Relaxed structures: CaHfO3/Ba0.5Ca0.5Sn0.75Ti0.25O3 on SrTiO3(001)

Each layer is strained to the substrate's lattice, and an alloy is one ordered cell. In a superlattice, the layers' middles were held while the interfaces relaxed.

Bulk Ba0.5Ca0.5Sn0.75Ti0.25O3, strained in its (001) plane, started from a⁻a⁻c⁻ tilts (Ba0.5Ca0.5Sn0.75Ti0.25O3), relaxed in r2SCAN:
{"group": "P-1", "cell": {"a": 5.524, "b": 5.524, "c": 8.268, "alpha": 90.1, "beta": 90.18, "gamma": 90.0}, "sites": [["Ba", "2i", 0.0093, 0.5124, 0.2552], ["Ca", "2i", 0.4918, 0.9832, 0.7365], ["O", "2i", 0.0616, 0.9769, 0.7488], ["O", "2i", 0.202, 0.2982, 0.0043], ["O", "2i", 0.2368, 0.277, 0.4973], ["O", "2i", 0.2898, 0.7796, 0.4649], ["O", "2i", 0.3057, 0.8057, 0.0467], ["O", "2i", 0.4741, 0.5492, 0.743], ["Sn", "1a", 0, 0, 0], ["Sn", "1b", 0, 0, 0.5], ["Sn", "1e", 0.5, 0.5, 0], ["Ti", "1h", 0.5, 0.5, 0.5]]}

A superlattice of the two layers (5 Ba, 19 Ca, 13 Hf, 72 O, 8 Sn and 3 Ti atoms), relaxed in r2SCAN:
120
Lattice="5.524 0 0 0 5.524 0 -0.036 0.0723 48.9913" pbc="T T T"
Hf 2.817 2.767 -0.005
O 3.831 1.036 0.074
O 4.543 3.784 0.449
O 0.164 0.291 2.08
O 2.437 2.68 2.125
Ba 2.792 5.456 2.095
Ca 0.052 2.662 2.255
O 4.273 3.929 3.859
O 3.965 1.307 4.09
Ti 2.732 2.773 4.136
Sn 5.5 5.523 4.132
O 1.5 4.211 4.159
O 1.188 1.605 4.428
Ca 5.424 2.834 6.106
O 3.031 2.905 6.145
Ba 2.68 0.072 6.156
O 5.368 5.213 6.192
O 1.061 1.714 7.88
O 3.864 1.142 8.231
Sn 5.511 0.026 8.266
Sn 2.749 2.788 8.266
O 1.634 4.435 8.302
O 4.437 3.863 8.653
O 0.112 0.373 10.343
Ca 0.076 2.75 10.444
O 2.473 2.652 10.391
Ba 2.814 5.505 10.376
O 4.287 3.963 12.11
Sn 5.504 0.039 12.4
O 3.975 1.348 12.422
Ti 2.742 2.801 12.4
O 1.51 4.255 12.378
O 1.198 1.64 12.689
Ba 2.67 0.097 14.424
Ca 5.409 2.853 14.355
O 3.011 2.951 14.408
O 5.373 5.23 14.456
O 1.025 1.733 16.168
Sn 5.492 0.028 16.543
O 1.622 4.459 16.53
O 3.847 1.159 16.572
Sn 2.715 2.802 16.557
O 4.415 3.87 16.903
O 0.142 0.317 18.641
Ca 0.023 2.686 18.634
O 2.386 2.723 18.683
Ba 2.793 5.479 18.687
O 4.396 3.878 20.346
O 3.904 1.264 20.62
Sn -0.006 0.046 20.717
Ti 2.803 2.803 20.746
O 1.22 1.65 21.033
O 1.638 4.369 21.009
Ca 2.726 0.307 22.647
Ca 0.005 3.002 22.558
O 3.182 2.759 22.653
O 5.038 5.357 22.703
O 1.015 1.815 24.261
O 1.748 4.614 24.35
Hf 0.007 0.071 24.73
Hf 2.716 2.857 24.72
O 3.824 1.178 25.094
O 4.423 3.936 25.165
O 0.523 0.287 26.746
Ca 5.426 2.591 26.737
O 2.181 3.03 26.739
Ca 2.805 5.357 26.704
O 3.804 1.157 28.315
O 4.42 3.918 28.329
Hf 5.491 0.081 28.775
Hf 2.73 2.842 28.772
O 1.041 1.765 29.217
O 1.654 4.524 29.216
Ca 2.667 0.329 30.802
O 3.275 2.642 30.799
Ca 0.025 3.092 30.801
O 4.941 5.407 30.799
O 1.034 1.761 32.394
O 1.656 4.523 32.394
Hf 5.488 0.072 32.832
Hf 2.726 2.834 32.832
O 3.796 1.145 33.27
O 4.418 3.907 33.27
O 0.514 0.268 34.852
Ca 5.432 2.579 34.852
O 2.176 3.03 34.852
Ca 2.782 5.341 34.852
O 3.796 1.145 36.434
O 4.418 3.907 36.434
Hf 5.488 0.072 36.872
Hf 2.726 2.834 36.872
O 1.034 1.761 37.31
O 1.656 4.523 37.31
Ca 2.67 0.328 38.892
O 3.276 2.638 38.892
Ca 0.02 3.09 38.892
O 4.938 5.4 38.892
O 1.039 1.761 40.465
O 1.655 4.522 40.466
Hf 5.493 0.075 40.91
Hf 2.728 2.838 40.91
O 4.42 3.912 41.346
O 3.803 1.152 41.358
O 0.527 0.282 42.926
Ca 5.432 2.582 42.925
O 2.175 3.032 42.925
Ca 2.798 5.349 42.953
O 3.817 1.163 44.547
O 4.425 3.926 44.487
Hf -0.007 0.069 44.941
Hf 2.727 2.851 44.938
O 1.713 4.574 45.337
O 1.034 1.787 45.403
Ca 2.709 0.333 46.983
O 3.237 2.743 46.965
Ca 0.021 3.047 47.031
O 5.003 5.348 46.955
O 1.09 1.708 48.634
O 1.641 4.499 48.647
Sn 5.482 5.59 48.96
